Relaxed crystal structures

SrPdCd2 (Cmcm), relaxed in r2SCAN:
{"group": "Cmcm", "cell": {"a": 4.452, "b": 10.665, "c": 8.113}, "sites": [["Sr", "4c", 0, 0.4381, 0.25], ["Pd", "4c", 0, 0.7226, 0.25], ["Cd", "8f", 0, 0.1502, 0.0562]]}

SrPd2 (Fd-3m), relaxed in r2SCAN:
{"group": "Fd-3m", "origin": 2, "cell": {"a": 7.857}, "sites": [["Sr", "8b", 0.375, 0.375, 0.375], ["Pd", "16c", 0, 0, 0]]}

CaPd2 (Fd-3m), relaxed in r2SCAN:
{"group": "Fd-3m", "origin": 2, "cell": {"a": 7.669}, "sites": [["Ca", "8b", 0.375, 0.375, 0.375], ["Pd", "16c", 0, 0, 0]]}

Sr2Pd3Hg (R-3m), relaxed in r2SCAN:
{"group": "R-3m", "cell": {"a": 5.763, "c": 13.505}, "sites": [["Sr", "6c", 0, 0, 0.3752], ["Pd", "9d", 0.5, 0, 0.5], ["Hg", "3a", 0, 0, 0]]}

SrPd2Cd (R-3m), relaxed in r2SCAN:
{"group": "R-3m", "cell": {"a": 5.767, "c": 26.373}, "sites": [["Sr", "3a", 0, 0, 0], ["Sr", "6c", 0, 0, 0.1368], ["Cd", "3b", 0, 0, 0.5], ["Cd", "6c", 0, 0, 0.3337], ["Pd", "18h", 0.5024, 0.4976, 0.0835]]}

SrMg2Pd (Cmcm), relaxed in r2SCAN:
{"group": "Cmcm", "cell": {"a": 4.403, "b": 11.277, "c": 8.187}, "sites": [["Sr", "4c", 0, 0.4481, 0.25], ["Pd", "4c", 0, 0.7289, 0.25], ["Mg", "8f", 0, 0.1677, 0.0607]]}

SrPd2Zn (R-3m), relaxed in r2SCAN:
{"group": "R-3m", "cell": {"a": 5.675, "c": 24.807}, "sites": [["Sr", "3a", 0, 0, 0], ["Sr", "6c", 0, 0, 0.1391], ["Zn", "3b", 0, 0, 0.5], ["Zn", "6c", 0, 0, 0.3323], ["Pd", "18h", 0.4992, 0.5008, 0.0807]]}

Sr3Pd5Zn4 (C2/m), relaxed in r2SCAN:
{"group": "C2/m", "cell": {"a": 9.164, "b": 5.741, "c": 9.212, "beta": 107.98}, "sites": [["Sr", "2a", 0, 0, 0], ["Sr", "4i", 0.1416, 0, 0.422], ["Pd", "2d", 0.5, 0, 0.5], ["Zn", "4i", 0.6586, 0, 0.0035], ["Zn", "4i", 0.5752, 0, 0.2451], ["Pd", "8j", 0.3238, 0.2505, 0.2296]]}

SrPdSi (P213), relaxed in r2SCAN:
{"group": "P2_13", "cell": {"a": 6.528}, "sites": [["Sr", "4a", 0.1304, 0.1304, 0.1304], ["Pd", "4a", 0.4096, 0.4096, 0.4096], ["Si", "4a", 0.8384, 0.8384, 0.8384]]}

SrPd2Hg (R-3m), relaxed in r2SCAN:
{"group": "R-3m", "cell": {"a": 5.731, "c": 26.863}, "sites": [["Sr", "3a", 0, 0, 0], ["Sr", "6c", 0, 0, 0.1372], ["Hg", "3b", 0, 0, 0.5], ["Hg", "6c", 0, 0, 0.3334], ["Pd", "18h", 0.5024, 0.4976, 0.0838]]}

SrRhPdHg (R3m), relaxed in r2SCAN:
{"group": "R3m", "cell": {"a": 5.671, "c": 26.704}, "sites": [["Sr", "3a", 0, 0, 0], ["Sr", "3a", 0, 0, 0.1443], ["Sr", "3a", 0, 0, 0.8695], ["Hg", "3a", 0, 0, 0.51], ["Hg", "3a", 0, 0, 0.3421], ["Hg", "3a", 0, 0, 0.6727], ["Pd", "9b", 0.5023, 0.4977, 0.092], ["Rh", "9b", 0.4924, 0.5076, 0.9241]]}

Sr2Pd2Cd (Immm), relaxed in r2SCAN:
{"group": "Immm", "cell": {"a": 4.593, "b": 6.017, "c": 9.201}, "sites": [["Sr", "4j", 0.5, 0, 0.3002], ["Pd", "4h", 0, 0.235, 0.5], ["Cd", "2a", 0, 0, 0]]}
